Relaxed structures: R-3m RbSmSe2(10-14) on Pnma BaBr2(001)

4 cells of RbSmSe2(10-14) on 4 of BaBr2(001), with [20-2-1] along [1-10]; the film is strained by +3.5% and −1.8% in the plane and −0.2% along its normal. The learned potential PET-MAD placed the film on the substrate, for up to three pairs of terminations. DFT then relaxed up to 6 Å on each side of the interface, with the rest of the substrate held and the rest of the film rigid, and the same atoms of each slab alone.

The interface (32 Ba, 64 Br, 24 Rb, 48 Se and 24 Sm atoms), relaxed in r2SCAN+rVV10:
192
Lattice="4.9392 8.2412 0 -14.8176 8.2412 0 0 0 50.4" pbc="T T F"
Br -11.117 8.108 6.847
Br -6.178 8.108 6.847
Br -1.239 8.108 6.847
Br 3.7 8.108 6.847
Br -3.711 2.95 7.618
Br 1.228 2.95 7.618
Ba -8.649 6.218 7.604
Ba -3.71 6.218 7.604
Ba 1.229 6.218 7.604
Br -8.651 11.191 7.618
Br -3.711 11.191 7.618
Ba -8.649 14.459 7.604
Br -6.177 5.208 9.306
Br -1.238 5.208 9.306
Br -11.117 13.449 9.306
Br -6.177 13.449 9.306
Ba -1.247 2.001 9.585
Ba -11.126 10.242 9.585
Ba -6.186 10.242 9.585
Ba -1.247 10.242 9.585
Br -13.588 8 10.28
Br -8.649 8 10.28
Br -3.71 8 10.28
Br 1.229 8 10.28
Br -3.704 3.889 11.829
Br 1.235 3.889 11.829
Br -8.644 12.13 11.829
Br -3.704 12.13 11.829
Ba -6.174 6.171 12.344
Ba -1.235 6.171 12.344
Ba -11.113 14.412 12.344
Ba -6.174 14.412 12.344
Br -1.235 1.186 12.829
Br -11.113 9.427 12.829
Br -6.174 9.427 12.829
Br -1.235 9.427 12.829
Br -8.644 7.056 14.214
Br -3.704 7.056 14.214
Br 1.235 7.056 14.214
Br -8.644 15.297 14.214
Ba -3.704 2.07 14.699
Ba 1.235 2.07 14.699
Ba -8.644 10.311 14.699
Ba -3.704 10.311 14.699
Br -6.174 4.352 15.215
Br -1.235 4.352 15.215
Br -11.113 12.593 15.215
Br -6.174 12.593 15.215
Br -11.113 8.473 16.791
Br -6.174 8.473 16.791
Br -1.235 8.473 16.791
Br 3.704 8.473 16.791
Ba -8.644 6.191 17.306
Ba -3.704 6.191 17.306
Ba 1.235 6.19 17.306
Ba -8.644 14.432 17.306
Br -3.704 2.935 17.791
Br 1.235 2.935 17.791
Br -8.644 11.176 17.791
Br -3.704 11.176 17.791
Br -6.174 5.306 19.176
Br -1.235 5.306 19.176
Br -11.113 13.547 19.176
Br -6.174 13.547 19.176
Ba -1.235 2.051 19.661
Ba -11.113 10.292 19.661
Ba -6.174 10.292 19.661
Ba -1.235 10.292 19.661
Br -13.583 8.01 20.177
Br -8.644 8.01 20.177
Br -3.704 8.01 20.177
Br 1.235 8.01 20.177
Br -3.756 3.732 21.644
Br 1.303 4.082 21.709
Br -3.796 12.056 21.725
Br -8.579 12.179 21.701
Ba -6.205 6.064 22.308
Ba -10.948 14.537 22.312
Ba -1.361 6.042 22.351
Ba -6.226 14.448 22.35
Br -1.312 9.194 22.705
Br -6.177 9.252 22.668
Br -11.161 9.479 22.708
Br -1.152 1.169 22.777
Br -8.706 6.937 24.27
Br -3.763 6.878 24.262
Ba -8.614 10.182 24.427
Ba 1.362 2.622 24.542
Ba 1.107 10.097 24.472
Br -8.466 15.657 24.528
Ba -3.809 10.149 24.551
Br 1.173 6.831 24.679
Br -6.25 3.954 24.785
Br -1.491 3.981 24.933
Br -10.659 12.633 24.904
Br -6.195 12.188 25.112
Se -5.439 8.407 27.308
Rb -9.039 6.637 27.549
Se -9.201 10.164 27.606
Se 1.739 3.864 27.673
Rb -5.117 4.944 27.653
Rb -12.689 8.643 27.773
Se -1.876 6.129 27.905
Sm 0.905 6.675 27.869
Se 0.129 9.568 27.85
Sm -10.224 12.904 27.931
Rb -1.52 2.685 27.977
Se 3.761 7.46 28.014
Sm -6.398 11.006 28.014
Se -3.499 11.606 28.047
Sm -2.709 8.783 28.187
Se -7.412 13.698 28.155
Se 0.972 6.823 30.781
Rb -6.093 7.529 30.842
Se -10.183 12.945 30.823
Se -2.701 8.889 30.944
Rb -9.78 9.571 30.931
Se -6.394 10.924 30.855
Rb 1.352 3.407 30.991
Sm 3.827 7.515 30.951
Sm 0.194 9.63 30.976
Sm -3.533 11.732 30.98
Sm -7.302 13.729 31.006
Se -5.612 4.17 31.137
Rb -2.31 5.469 31.078
Se -9.365 6.233 31.132
Se -1.941 2.084 31.184
Se -13.081 8.276 31.16
Se 3.85 7.532 33.92
Se 0.146 9.592 33.92
Se -3.559 11.652 33.92
Se -7.263 13.712 33.92
Sm -1.953 2.1 34.11
Sm -5.658 4.161 34.11
Sm -9.362 6.221 34.11
Rb 0.52 6.219 34.112
Sm -13.067 8.281 34.11
Rb -3.185 8.279 34.112
Rb -6.889 10.339 34.112
Rb -10.594 12.399 34.112
Se 0.89 2.848 34.301
Se -2.814 4.908 34.301
Se -6.519 6.968 34.301
Se -10.223 9.028 34.301
Se -1.898 2.062 37.063
Se -5.602 4.122 37.063
Se -9.306 6.182 37.063
Se -13.011 8.242 37.063
Sm 0.942 2.811 37.254
Sm -2.762 4.872 37.254
Sm -6.467 6.932 37.254
Rb 3.415 6.929 37.255
Sm -10.171 8.992 37.254
Rb -0.289 8.99 37.255
Rb -3.994 11.05 37.255
Rb -7.698 13.11 37.255
Se 0.081 5.619 37.445
Se -3.623 7.679 37.445
Se -7.328 9.739 37.445
Se -11.032 11.8 37.445
Se 0.925 2.8 40.149
Se -2.779 4.86 40.149
Se -6.483 6.92 40.149
Se -10.188 8.981 40.149
Sm 0.044 5.534 40.343
Sm -3.66 7.595 40.343
Sm -7.365 9.655 40.343
Sm -11.069 11.715 40.343
Rb -2.378 1.473 40.363
Rb -6.082 3.533 40.363
Rb -9.787 5.594 40.363
Se 2.898 6.262 40.42
Rb -13.491 7.654 40.363
Se -0.807 8.323 40.42
Se -4.511 10.383 40.42
Se -8.215 12.443 40.42
Se 0.114 5.633 43.216
Sm 2.97 6.359 43.166
Se -3.59 7.693 43.216
Sm -0.734 8.42 43.166
Se -7.295 9.754 43.216
Sm -4.439 10.48 43.166
Se -10.999 11.814 43.216
Sm -8.143 12.54 43.166
Rb 0.479 2.181 43.609
Rb -3.225 4.241 43.609
Rb -6.93 6.302 43.609
Rb -10.634 8.362 43.609
Se 2.019 8.983 43.618
Se -1.685 11.043 43.618
Se -5.39 13.104 43.618
Se -9.094 15.164 43.618

The strained slab of R-3m RbSmSe2(10-14) alone (24 Rb, 48 Se and 24 Sm atoms), relaxed in r2SCAN+rVV10:
96
Lattice="4.9392 8.2412 0 -14.8176 8.2412 0 0 0 30.24" pbc="T T F"
Rb -1.555 2.584 7.113
Se 1.81 3.966 7.128
Rb -5.263 4.644 7.112
Se -1.895 6.027 7.128
Rb -8.965 6.705 7.113
Se -5.599 8.087 7.128
Rb -12.671 8.764 7.114
Se -9.303 10.148 7.127
Se 3.764 7.407 7.486
Se 0.06 9.467 7.486
Se -3.645 11.527 7.486
Se -7.349 13.588 7.486
Sm 0.886 6.642 7.552
Sm -2.819 8.702 7.552
Sm -6.523 10.762 7.552
Sm -10.227 12.823 7.552
Se 0.956 6.741 10.348
Se -2.749 8.802 10.348
Se -6.453 10.862 10.348
Se -10.157 12.922 10.348
Rb 1.318 3.33 10.425
Rb -2.387 5.391 10.425
Rb -6.084 7.451 10.427
Sm 3.835 7.513 10.413
Rb -9.796 9.512 10.425
Sm 0.13 9.573 10.413
Sm -3.574 11.634 10.413
Sm -7.278 13.694 10.413
Se -1.966 2.043 10.593
Se -5.67 4.103 10.593
Se -9.374 6.164 10.593
Se -13.079 8.224 10.593
Se 3.811 7.447 13.367
Se 0.107 9.507 13.367
Se -3.598 11.567 13.367
Se -7.302 13.627 13.367
Sm -1.992 2.015 13.557
Sm -5.697 4.076 13.557
Sm -9.401 6.136 13.557
Rb 0.481 6.134 13.559
Sm -13.106 8.196 13.557
Rb -3.224 8.194 13.559
Rb -6.928 10.254 13.559
Rb -10.633 12.314 13.559
Se 0.851 2.763 13.748
Se -2.853 4.823 13.748
Se -6.558 6.883 13.748
Se -10.262 8.943 13.748
Se -1.937 1.976 16.51
Se -5.641 4.037 16.51
Se -9.346 6.097 16.51
Se -13.05 8.157 16.51
Sm 0.903 2.726 16.7
Sm -2.801 4.787 16.7
Sm -6.506 6.847 16.7
Rb 3.376 6.844 16.702
Sm -10.21 8.907 16.7
Rb -0.328 8.905 16.702
Rb -4.033 10.965 16.702
Rb -7.737 13.025 16.702
Se 0.042 5.534 16.892
Se -3.662 7.594 16.892
Se -7.367 9.654 16.892
Se -11.071 11.715 16.892
Se 0.886 2.715 19.596
Se -2.818 4.775 19.596
Se -6.522 6.835 19.596
Se -10.227 8.896 19.596
Rb -2.417 1.388 19.81
Rb -6.121 3.448 19.81
Sm 0.005 5.449 19.79
Rb -9.826 5.509 19.81
Sm -3.699 7.51 19.79
Rb -13.53 7.569 19.81
Sm -7.404 9.57 19.79
Sm -11.108 11.63 19.79
Se 2.859 6.177 19.867
Se -0.846 8.238 19.867
Se -4.55 10.298 19.867
Se -8.254 12.358 19.867
Sm 2.931 6.274 22.613
Sm -0.773 8.335 22.613
Sm -4.478 10.395 22.613
Sm -8.182 12.455 22.613
Se 0.075 5.548 22.663
Se -3.629 7.608 22.663
Se -7.334 9.669 22.663
Se -11.038 11.729 22.663
Rb 0.44 2.096 23.057
Rb -3.264 4.156 23.057
Rb -6.969 6.217 23.057
Rb -10.673 8.277 23.057
Se 1.98 8.898 23.065
Se -1.724 10.958 23.065
Se -5.429 13.019 23.065
Se -9.133 15.079 23.065
